Relaxed structures: Fm-3m Au(111) on R-3m CdCl2(0001)

7 cells of Au(111) on 4 of CdCl2(0001), with [3-1-2] along [1-210]; the film is strained by −0.1% and −0.1% in the plane and +0.2% along its normal. The learned potential PET-MAD placed the film on the substrate, for up to three pairs of terminations. DFT then relaxed up to 6 Å on each side of the interface, with the rest of the substrate held and the rest of the film rigid, and the same atoms of each slab alone.

The interface (Au35Cd16Cl32), relaxed in r2SCAN+rVV10:
83
Lattice="7.6803 0 0 -3.8401 6.6513 0 0 0 48" pbc="T T F"
Cl 1.917 1.107 7.45
Cl 5.757 1.107 7.45
Cl -0.003 4.432 7.45
Cl 3.837 4.432 7.45
Cd 1.918 3.325 8.893
Cd 5.758 3.325 8.893
Cd -0.002 6.651 8.893
Cd 3.838 6.651 8.893
Cl -0.003 2.217 10.329
Cl 3.838 2.217 10.329
Cl -1.923 5.542 10.329
Cl 1.918 5.542 10.329
Cl 0 0 13.291
Cl 3.84 0 13.291
Cl -1.92 3.326 13.291
Cl 1.92 3.326 13.291
Cd 0 2.217 14.73
Cd 3.84 2.217 14.73
Cd -1.92 5.543 14.73
Cd 1.92 5.543 14.73
Cl 1.92 1.109 16.169
Cl 5.76 1.109 16.169
Cl 0 4.434 16.169
Cl 3.84 4.434 16.169
Cl 0 2.217 19.083
Cl 3.84 2.217 19.083
Cl -1.92 5.543 19.083
Cl 1.92 5.543 19.083
Cd 1.92 1.109 20.522
Cd 5.76 1.109 20.522
Cd 0 4.434 20.522
Cd 3.84 4.434 20.522
Cl 0 0 21.962
Cl 3.84 0 21.962
Cl -1.92 3.326 21.962
Cl 1.92 3.326 21.962
Cl 1.913 1.111 24.891
Cl 5.754 1.109 24.89
Cl -0.004 4.435 24.894
Cl 3.833 4.433 24.893
Cd 3.834 0.001 26.322
Cd 7.675 0.001 26.321
Cd 1.914 3.326 26.327
Cd 5.754 3.327 26.323
Cl -0.009 2.217 27.758
Cl 3.835 2.216 27.759
Cl -1.926 5.544 27.756
Cl 1.915 5.546 27.757
Au 1.305 0.5 30.957
Au 4.045 1.438 30.957
Au -0.898 2.402 30.956
Au 1.853 3.347 30.959
Au 4.59 4.296 30.959
Au -0.339 5.243 30.958
Au 2.409 6.202 30.956
Au -0.355 0.797 33.348
Au 5.13 2.697 33.348
Au 0.742 6.498 33.348
Au 2.389 1.747 33.35
Au 0.193 3.647 33.35
Au 2.936 4.598 33.35
Au -2.001 5.548 33.351
Au 2.929 0.131 35.703
Au 5.672 1.081 35.703
Au 0.735 2.031 35.703
Au 3.478 2.981 35.703
Au -1.46 3.931 35.703
Au 1.283 4.882 35.703
Au 4.026 5.832 35.703
Au 1.289 0.446 38.08
Au 4.032 1.396 38.08
Au -0.906 2.346 38.08
Au 1.837 3.296 38.08
Au 4.58 4.247 38.08
Au -0.357 5.197 38.08
Au 2.386 6.147 38.08
Au -0.357 0.764 40.514
Au 2.386 1.714 40.514
Au 5.129 2.664 40.514
Au 0.192 3.615 40.514
Au 2.935 4.565 40.514
Au -2.002 5.515 40.514
Au 0.741 6.465 40.514

The strained slab of Fm-3m Au(111) alone (Au35), relaxed in r2SCAN+rVV10:
35
Lattice="7.6803 0 0 -3.8401 6.6513 0 0 0 23.04" pbc="T T F"
Au 1.305 0.512 6.776
Au 4.049 1.463 6.776
Au -0.889 2.413 6.775
Au 1.854 3.363 6.775
Au 4.597 4.313 6.775
Au -0.341 5.263 6.775
Au 2.402 6.213 6.776
Au -0.351 0.826 9.171
Au 2.392 1.776 9.171
Au 5.135 2.727 9.171
Au 0.198 3.677 9.171
Au 2.941 4.627 9.171
Au -1.997 5.577 9.171
Au 0.746 6.527 9.171
Au 2.936 0.179 11.526
Au 5.679 1.129 11.526
Au 0.741 2.079 11.526
Au 3.484 3.03 11.526
Au -1.453 3.98 11.526
Au 1.29 4.93 11.526
Au 4.033 5.88 11.526
Au 1.295 0.494 13.903
Au 4.038 1.444 13.903
Au -0.899 2.394 13.903
Au 1.844 3.345 13.903
Au 4.587 4.295 13.903
Au -0.351 5.245 13.903
Au 2.392 6.195 13.903
Au -0.35 0.812 16.338
Au 2.393 1.763 16.338
Au 5.136 2.713 16.338
Au 0.199 3.663 16.338
Au 2.942 4.613 16.338
Au -1.996 5.563 16.338
Au 0.747 6.513 16.338
